Relaxed structures from a DFT study of MoF6 adsorbed on bare β-Mo2N(001)

They can include metastable forms and reference structures, such as a clean host or a free molecule. Learned potentials proposed many of the starting structures, and made any amorphous part.

A slab (F6Mo65N32), relaxed in r2SCAN+rVV10 with the first 48 atoms held:
103
Lattice="12.0144 0 0 0 12.0144 0 0 0 27" pbc="T T F"
Mo 3.004 0 5
Mo 9.011 0 5
Mo 0 3.004 5
Mo 6.007 3.004 5
Mo 3.004 6.007 5
Mo 9.011 6.007 5
Mo 0 9.011 5
Mo 6.007 9.011 5
N 4.505 1.502 5.111
N 10.513 1.502 5.111
N 1.502 4.505 5.111
N 7.509 4.505 5.111
N 4.505 7.509 5.111
N 10.513 7.509 5.111
N 1.502 10.513 5.111
N 7.509 10.513 5.111
Mo 0 0 5.221
Mo 6.007 0 5.221
Mo 3.004 3.004 5.221
Mo 9.011 3.004 5.221
Mo 0 6.007 5.221
Mo 6.007 6.007 5.221
Mo 3.004 9.011 5.221
Mo 9.011 9.011 5.221
Mo 1.502 1.502 6.975
Mo 7.509 1.502 6.975
Mo 4.505 4.505 6.975
Mo 10.513 4.505 6.975
Mo 1.502 7.509 6.975
Mo 7.509 7.509 6.975
Mo 4.505 10.513 6.975
Mo 10.513 10.513 6.975
N 3.004 0 7.085
N 9.011 0 7.085
N 0 3.004 7.085
N 6.007 3.004 7.085
N 3.004 6.007 7.085
N 9.011 6.007 7.085
N 0 9.011 7.085
N 6.007 9.011 7.085
Mo 4.505 1.502 7.196
Mo 10.513 1.502 7.196
Mo 1.502 4.505 7.196
Mo 7.509 4.505 7.196
Mo 4.505 7.509 7.196
Mo 10.513 7.509 7.196
Mo 1.502 10.513 7.196
Mo 7.509 10.513 7.196
Mo 3.018 9.016 9.035
Mo 6.025 0.013 9.075
N 1.502 1.505 9.067
N 7.516 1.507 9.061
N 4.501 4.507 9.065
N 10.512 4.507 9.097
N 1.507 7.511 9.068
N 7.512 7.509 9.072
N 4.513 10.508 9.094
N 10.513 10.511 9.074
Mo 12 0.014 9.172
Mo 2.998 3.007 9.185
Mo 9.007 2.988 9.183
Mo 0.014 6.023 9.207
Mo 6.019 5.997 9.165
Mo 9.01 9.01 9.188
Mo 0.002 3.007 9.307
Mo 6 3.005 9.295
Mo 2.983 6.006 9.313
Mo 9.016 6.017 9.31
Mo 12.007 8.99 9.314
Mo 6.022 9.052 9.31
Mo 2.999 12 9.311
Mo 9.001 12.003 9.303
Mo 4.516 1.519 10.932
Mo 1.488 10.538 10.929
Mo 10.512 1.5 10.966
Mo 1.5 4.478 10.963
Mo 4.518 4.482 11.048
Mo 7.515 4.5 10.957
Mo 4.518 7.449 10.957
Mo 10.484 7.506 10.969
Mo 7.511 10.527 10.953
Mo 1.49 1.5 11.051
Mo 7.537 1.553 11.056
Mo 10.492 4.49 11.08
Mo 1.381 7.425 11.115
Mo 7.493 7.519 11.056
N 2.936 8.92 11.117
Mo 10.482 10.514 11.058
N 6.034 0.025 11.214
Mo 4.503 10.567 11.187
N 11.983 0.014 11.34
N 6.041 5.963 11.329
N 3.003 2.991 11.371
N 9.02 3.006 11.388
N 11.945 5.937 11.402
N 8.997 9.007 11.377
F 4.057 7.24 12.973
F 1.798 10.393 12.983
F 1.75 7.888 13.104
Mo 3.49 9.201 13.16
F 4.219 11.122 13.169
F 5.28 9.063 13.784
F 3.084 9.451 14.983

A slab (F6Mo65N32), relaxed in r2SCAN+rVV10 with the first 48 atoms held:
103
Lattice="12.0144 0 0 0 12.0144 0 0 0 27" pbc="T T F"
Mo 3.004 0 5
Mo 9.011 0 5
Mo 0 3.004 5
Mo 6.007 3.004 5
Mo 3.004 6.007 5
Mo 9.011 6.007 5
Mo 0 9.011 5
Mo 6.007 9.011 5
N 4.505 1.502 5.111
N 10.513 1.502 5.111
N 1.502 4.505 5.111
N 7.509 4.505 5.111
N 4.505 7.509 5.111
N 10.513 7.509 5.111
N 1.502 10.513 5.111
N 7.509 10.513 5.111
Mo 0 0 5.221
Mo 6.007 0 5.221
Mo 3.004 3.004 5.221
Mo 9.011 3.004 5.221
Mo 0 6.007 5.221
Mo 6.007 6.007 5.221
Mo 3.004 9.011 5.221
Mo 9.011 9.011 5.221
Mo 1.502 1.502 6.975
Mo 7.509 1.502 6.975
Mo 4.505 4.505 6.975
Mo 10.513 4.505 6.975
Mo 1.502 7.509 6.975
Mo 7.509 7.509 6.975
Mo 4.505 10.513 6.975
Mo 10.513 10.513 6.975
N 3.004 0 7.085
N 9.011 0 7.085
N 0 3.004 7.085
N 6.007 3.004 7.085
N 3.004 6.007 7.085
N 9.011 6.007 7.085
N 0 9.011 7.085
N 6.007 9.011 7.085
Mo 4.505 1.502 7.196
Mo 10.513 1.502 7.196
Mo 1.502 4.505 7.196
Mo 7.509 4.505 7.196
Mo 4.505 7.509 7.196
Mo 10.513 7.509 7.196
Mo 1.502 10.513 7.196
Mo 7.509 10.513 7.196
Mo 6.012 6.022 9.035
N 1.503 1.502 9.097
N 7.507 1.502 9.074
N 4.507 4.511 9.067
N 10.516 4.505 9.067
N 1.503 7.504 9.065
N 7.505 7.516 9.093
Mo 9.024 9.029 9.075
N 4.505 10.515 9.073
N 10.518 10.52 9.061
Mo 6.006 -0.001 9.188
Mo 3.02 3.018 9.206
Mo 9.026 2.989 9.172
Mo 0.004 6.001 9.185
Mo 2.994 9.022 9.165
Mo 11.999 12.011 9.183
Mo 3.014 0.006 9.31
Mo 0.004 3.005 9.307
Mo 5.986 2.996 9.314
Mo 3.003 5.988 9.313
Mo 8.997 6.002 9.31
Mo 0.002 9.004 9.295
Mo 6.048 9.026 9.31
Mo 8.999 12.005 9.304
Mo 7.534 4.491 10.929
Mo 10.53 7.52 10.932
Mo 4.502 1.474 10.969
Mo 10.511 1.501 10.967
Mo 1.475 4.504 10.963
Mo 1.478 7.522 11.048
Mo 4.446 7.522 10.957
Mo 1.497 10.518 10.957
Mo 7.524 10.514 10.954
Mo 1.486 1.482 11.08
Mo 7.509 1.472 11.058
Mo 4.422 4.384 11.116
Mo 10.51 4.494 11.051
N 5.917 5.939 11.118
Mo 4.516 10.497 11.057
Mo 10.565 10.54 11.055
Mo 7.563 7.508 11.186
N 9.037 9.038 11.214
N 9.025 2.972 11.34
N 2.96 9.045 11.328
N 0.002 0.009 11.388
N 2.934 2.934 11.402
N 12.002 6.007 11.37
N 6.004 12.002 11.377
F 7.39 4.803 12.983
F 4.236 7.06 12.973
F 4.886 4.753 13.104
Mo 6.197 6.494 13.161
F 8.118 7.223 13.169
F 6.058 8.285 13.784
F 6.446 6.088 14.984

A slab (F6Mo65N32), relaxed in r2SCAN+rVV10 with the first 48 atoms held:
103
Lattice="12.0144 0 0 0 12.0144 0 0 0 27" pbc="T T F"
Mo 3.004 0 5
Mo 9.011 0 5
Mo 0 3.004 5
Mo 6.007 3.004 5
Mo 3.004 6.007 5
Mo 9.011 6.007 5
Mo 0 9.011 5
Mo 6.007 9.011 5
N 4.505 1.502 5.111
N 10.513 1.502 5.111
N 1.502 4.505 5.111
N 7.509 4.505 5.111
N 4.505 7.509 5.111
N 10.513 7.509 5.111
N 1.502 10.513 5.111
N 7.509 10.513 5.111
Mo 0 0 5.221
Mo 6.007 0 5.221
Mo 3.004 3.004 5.221
Mo 9.011 3.004 5.221
Mo 0 6.007 5.221
Mo 6.007 6.007 5.221
Mo 3.004 9.011 5.221
Mo 9.011 9.011 5.221
Mo 1.502 1.502 6.975
Mo 7.509 1.502 6.975
Mo 4.505 4.505 6.975
Mo 10.513 4.505 6.975
Mo 1.502 7.509 6.975
Mo 7.509 7.509 6.975
Mo 4.505 10.513 6.975
Mo 10.513 10.513 6.975
N 3.004 0 7.085
N 9.011 0 7.085
N 0 3.004 7.085
N 6.007 3.004 7.085
N 3.004 6.007 7.085
N 9.011 6.007 7.085
N 0 9.011 7.085
N 6.007 9.011 7.085
Mo 4.505 1.502 7.196
Mo 10.513 1.502 7.196
Mo 1.502 4.505 7.196
Mo 7.509 4.505 7.196
Mo 4.505 7.509 7.196
Mo 10.513 7.509 7.196
Mo 1.502 10.513 7.196
Mo 7.509 10.513 7.196
N 10.523 10.508 9.048
Mo 6.007 12.008 9.045
N 1.493 1.505 9.059
N 7.502 1.5 9.083
N 4.491 4.509 9.079
N 10.511 4.504 9.081
N 1.511 7.517 9.087
N 7.514 7.513 9.081
N 4.511 10.509 9.055
Mo 12.002 12.01 9.088
Mo 2.978 3.005 9.19
Mo 8.973 2.995 9.188
Mo 0.007 6.008 9.186
Mo 6.003 6.017 9.188
Mo 3.032 9.014 9.194
Mo 9.043 9.033 9.193
Mo 3.008 0.009 9.288
Mo 0.029 3.035 9.297
Mo 6.011 3.041 9.299
Mo 3.001 6.01 9.313
Mo 9.009 6.003 9.312
Mo 5.998 8.998 9.302
Mo 11.995 8.995 9.314
Mo 9.001 11.995 9.275
Mo 4.52 1.49 10.926
Mo 1.502 10.513 10.937
Mo 1.596 1.535 11.048
Mo 10.56 1.458 11.009
Mo 1.502 4.505 10.964
Mo 7.506 4.527 10.974
Mo 4.501 7.512 10.966
Mo 10.514 7.501 10.973
Mo 4.414 10.469 11.048
Mo 7.514 10.56 11.008
Mo 4.531 4.502 11.06
Mo 10.541 4.529 11.066
Mo 1.469 7.516 11.07
Mo 7.477 7.491 11.063
Mo 10.385 10.547 11.136
N 5.957 12.006 11.111
Mo 7.64 1.491 11.153
N 0.064 11.984 11.16
N 9.024 3.111 11.323
N 8.994 8.938 11.327
N 3.036 3.033 11.388
N 0.016 6.002 11.39
N 5.988 6.016 11.393
N 2.975 8.969 11.397
F 7.665 10.799 13.037
F 10.831 1.194 13.057
F 7.081 1.268 13.133
Mo 8.958 0.411 13.242
F 10.214 10.801 13.197
F 9.03 2.123 14.019
F 8.59 11.85 15.017

A slab (F6Mo65N32), relaxed in r2SCAN+rVV10 with the first 48 atoms held:
103
Lattice="12.0144 0 0 0 12.0144 0 0 0 27" pbc="T T F"
Mo 3.004 0 5
Mo 9.011 0 5
Mo 0 3.004 5
Mo 6.007 3.004 5
Mo 3.004 6.007 5
Mo 9.011 6.007 5
Mo 0 9.011 5
Mo 6.007 9.011 5
N 4.505 1.502 5.111
N 10.513 1.502 5.111
N 1.502 4.505 5.111
N 7.509 4.505 5.111
N 4.505 7.509 5.111
N 10.513 7.509 5.111
N 1.502 10.513 5.111
N 7.509 10.513 5.111
Mo 0 0 5.221
Mo 6.007 0 5.221
Mo 3.004 3.004 5.221
Mo 9.011 3.004 5.221
Mo 0 6.007 5.221
Mo 6.007 6.007 5.221
Mo 3.004 9.011 5.221
Mo 9.011 9.011 5.221
Mo 1.502 1.502 6.975
Mo 7.509 1.502 6.975
Mo 4.505 4.505 6.975
Mo 10.513 4.505 6.975
Mo 1.502 7.509 6.975
Mo 7.509 7.509 6.975
Mo 4.505 10.513 6.975
Mo 10.513 10.513 6.975
N 3.004 0 7.085
N 9.011 0 7.085
N 0 3.004 7.085
N 6.007 3.004 7.085
N 3.004 6.007 7.085
N 9.011 6.007 7.085
N 0 9.011 7.085
N 6.007 9.011 7.085
Mo 4.505 1.502 7.196
Mo 10.513 1.502 7.196
Mo 1.502 4.505 7.196
Mo 7.509 4.505 7.196
Mo 4.505 7.509 7.196
Mo 10.513 7.509 7.196
Mo 1.502 10.513 7.196
Mo 7.509 10.513 7.196
Mo -0.001 12.013 8.995
N 1.492 1.492 9.148
N 7.507 1.497 9.069
Mo 3.024 3.024 9.099
N 4.513 4.513 9.065
N 10.508 4.508 9.068
N 1.497 7.507 9.07
N 7.508 7.508 9.096
N 4.508 10.508 9.068
N 10.509 10.509 9.066
Mo 9.002 3.01 9.172
Mo 6.002 6.002 9.178
Mo 12.01 6.01 9.185
Mo 3.011 9.001 9.173
Mo 9.023 9.023 9.209
Mo 6.011 12.009 9.185
Mo 3.007 0.012 9.3
Mo 0.013 3.008 9.3
Mo 5.999 2.99 9.302
Mo 2.99 5.998 9.302
Mo 9.012 6.006 9.306
Mo 6.006 9.011 9.306
Mo 12 9.006 9.309
Mo 9.006 11.999 9.309
Mo 4.524 1.503 10.936
Mo 1.504 4.523 10.937
Mo 1.506 10.476 10.947
Mo 10.477 1.506 10.95
Mo 7.5 4.504 10.962
Mo 4.504 7.5 10.963
Mo 10.506 7.483 10.966
Mo 7.483 10.506 10.966
N 11.906 11.904 11.047
Mo 7.5 1.499 11.053
Mo 4.543 4.543 11.058
Mo 10.504 4.508 11.05
Mo 1.498 7.501 11.053
Mo 7.485 7.485 11.081
Mo 10.402 10.404 11.108
Mo 4.506 10.504 11.05
Mo 1.592 1.594 11.199
N 8.978 3.029 11.335
N 3.055 3.054 11.258
N 3.029 8.978 11.337
N 6.01 6.009 11.388
N 12.012 6 11.373
N 8.932 8.932 11.406
N 6 12.011 11.373
Mo 0.364 0.37 13.074
F 2.384 0.758 13.082
F 10.577 1.271 13.052
F 0.754 2.387 13.086
F 1.266 10.584 13.05
F 10.863 10.869 13.102
F 0.481 0.485 14.953

A slab (F6Mo65N32), relaxed in rev-vdW-DF2 with the first 48 atoms held:
103
Lattice="12.0456 0 0 0 12.0456 0 0 0 27.0702" pbc="T T F"
Mo 3.012 0 5.013
Mo 9.034 0 5.013
Mo 0 3.012 5.013
Mo 6.023 3.012 5.013
Mo 3.012 6.023 5.013
Mo 9.034 6.023 5.013
Mo 0 9.034 5.013
Mo 6.023 9.034 5.013
N 4.517 1.506 5.124
N 10.54 1.506 5.124
N 1.506 4.517 5.124
N 7.529 4.517 5.124
N 4.517 7.529 5.124
N 10.54 7.529 5.124
N 1.506 10.54 5.124
N 7.529 10.54 5.124
Mo 0 0 5.235
Mo 6.023 0 5.235
Mo 3.012 3.012 5.235
Mo 9.034 3.012 5.235
Mo 0 6.023 5.235
Mo 6.023 6.023 5.235
Mo 3.012 9.034 5.235
Mo 9.034 9.034 5.235
Mo 1.506 1.506 6.993
Mo 7.529 1.506 6.993
Mo 4.517 4.517 6.993
Mo 10.54 4.517 6.993
Mo 1.506 7.529 6.993
Mo 7.529 7.529 6.993
Mo 4.517 10.54 6.993
Mo 10.54 10.54 6.993
N 3.012 0 7.103
N 9.034 0 7.103
N 0 3.012 7.103
N 6.023 3.012 7.103
N 3.012 6.023 7.103
N 9.034 6.023 7.103
N 0 9.034 7.103
N 6.023 9.034 7.103
Mo 4.517 1.506 7.215
Mo 10.54 1.506 7.215
Mo 1.506 4.517 7.215
Mo 7.529 4.517 7.215
Mo 4.517 7.529 7.215
Mo 10.54 7.529 7.215
Mo 1.506 10.54 7.215
Mo 7.529 10.54 7.215
Mo 6.04 0.014 9.114
N 1.505 1.506 9.096
N 7.537 1.512 9.089
N 4.511 4.518 9.092
N 10.54 4.518 9.12
N 1.509 7.529 9.087
N 7.528 7.528 9.1
Mo 3.026 9.039 9.092
N 4.525 10.538 9.113
N 10.539 10.537 9.102
Mo 12.035 0.01 9.198
Mo 3.006 3.014 9.205
Mo 9.032 2.999 9.204
Mo 0.011 6.036 9.223
Mo 6.031 6.015 9.189
Mo 9.033 9.033 9.21
Mo 0.001 3.014 9.326
Mo 6.015 3.012 9.316
Mo 2.994 6.025 9.331
Mo 9.037 6.03 9.329
Mo 12.041 9.018 9.332
Mo 6.035 9.071 9.329
Mo 3.01 12.034 9.329
Mo 9.027 12.036 9.324
Mo 4.528 1.525 10.974
Mo 10.538 1.504 11.007
Mo 1.499 4.489 11
Mo 7.534 4.51 10.998
Mo 4.527 7.467 11.01
Mo 10.51 7.521 11.005
Mo 1.492 10.561 10.976
Mo 7.533 10.553 10.992
Mo 1.494 1.509 11.085
Mo 7.553 1.55 11.089
Mo 4.527 4.495 11.082
Mo 10.517 4.499 11.11
Mo 1.393 7.449 11.143
Mo 7.52 7.537 11.09
Mo 10.513 10.54 11.092
N 2.948 8.945 11.174
Mo 4.519 10.605 11.209
N 6.052 0.026 11.254
N 6.058 5.981 11.35
N 12.018 0.014 11.363
N 3.011 3.002 11.39
N 9.04 3.01 11.405
N 11.981 5.959 11.413
N 9.024 9.032 11.397
F 4.063 7.227 13.039
F 1.801 10.407 13.043
F 1.743 7.89 13.147
Mo 3.504 9.203 13.216
F 4.22 11.141 13.207
F 5.314 9.077 13.812
F 3.102 9.415 15.055

A slab (F6Mo65N32), relaxed in vdW-DF2 with the first 48 atoms held:
103
Lattice="12.3616 0 0 0 12.3616 0 0 0 27.7803" pbc="T T F"
Mo 3.091 0 5.144
Mo 9.271 0 5.144
Mo 0 3.091 5.144
Mo 6.181 3.091 5.144
Mo 3.091 6.181 5.144
Mo 9.271 6.181 5.144
Mo 0 9.271 5.144
Mo 6.181 9.271 5.144
N 4.635 1.545 5.259
N 10.817 1.545 5.259
N 1.545 4.635 5.259
N 7.726 4.635 5.259
N 4.635 7.726 5.259
N 10.817 7.726 5.259
N 1.545 10.817 5.259
N 7.726 10.817 5.259
Mo 0 0 5.372
Mo 6.181 0 5.372
Mo 3.091 3.091 5.372
Mo 9.271 3.091 5.372
Mo 0 6.181 5.372
Mo 6.181 6.181 5.372
Mo 3.091 9.271 5.372
Mo 9.271 9.271 5.372
Mo 1.545 1.545 7.177
Mo 7.726 1.545 7.177
Mo 4.635 4.635 7.177
Mo 10.817 4.635 7.177
Mo 1.545 7.726 7.177
Mo 7.726 7.726 7.177
Mo 4.635 10.817 7.177
Mo 10.817 10.817 7.177
N 3.091 0 7.29
N 9.271 0 7.29
N 0 3.091 7.29
N 6.181 3.091 7.29
N 3.091 6.181 7.29
N 9.271 6.181 7.29
N 0 9.271 7.29
N 6.181 9.271 7.29
Mo 4.635 1.545 7.404
Mo 10.817 1.545 7.404
Mo 1.545 4.635 7.404
Mo 7.726 4.635 7.404
Mo 4.635 7.726 7.404
Mo 10.817 7.726 7.404
Mo 1.545 10.817 7.404
Mo 7.726 10.817 7.404
Mo 6.202 0.016 9.326
N 1.545 1.548 9.347
N 7.732 1.548 9.34
N 4.63 4.638 9.344
Mo 3.11 9.276 9.312
Mo 12.346 0.013 9.445
N 10.814 4.635 9.38
Mo 6.195 6.17 9.436
N 1.551 7.728 9.352
N 7.728 7.725 9.352
N 4.644 10.812 9.374
N 10.817 10.814 9.354
Mo 3.086 3.092 9.458
Mo 9.265 3.07 9.458
Mo 0.013 6.194 9.48
Mo 9.27 9.269 9.461
Mo 0.001 3.093 9.614
Mo 6.169 3.09 9.601
Mo 3.059 6.174 9.619
Mo 9.277 6.191 9.618
Mo 12.348 9.241 9.622
Mo 6.198 9.322 9.617
Mo 3.086 12.344 9.617
Mo 9.261 12.348 9.611
Mo 10.821 1.539 11.312
Mo 4.654 1.563 11.278
Mo 1.544 4.603 11.309
Mo 7.728 4.635 11.302
Mo 4.65 7.653 11.289
Mo 10.783 7.723 11.316
Mo 1.527 10.842 11.264
Mo 7.725 10.837 11.299
Mo 1.54 1.546 11.39
Mo 7.771 1.617 11.399
Mo 4.638 4.607 11.387
Mo 10.789 4.616 11.423
Mo 7.709 7.75 11.396
Mo 10.779 10.814 11.398
N 6.217 0.033 11.515
Mo 1.401 7.626 11.464
N 3.028 9.174 11.455
Mo 4.635 10.886 11.533
N 6.223 6.129 11.648
N 12.326 0.017 11.66
N 3.09 3.076 11.7
N 9.286 3.096 11.724
N 12.278 6.096 11.732
N 9.259 9.267 11.707
F 4.152 7.444 13.357
F 1.853 10.683 13.372
F 1.762 8.092 13.485
Mo 3.592 9.462 13.577
F 4.348 11.445 13.566
F 5.433 9.312 14.194
F 3.172 9.71 15.446
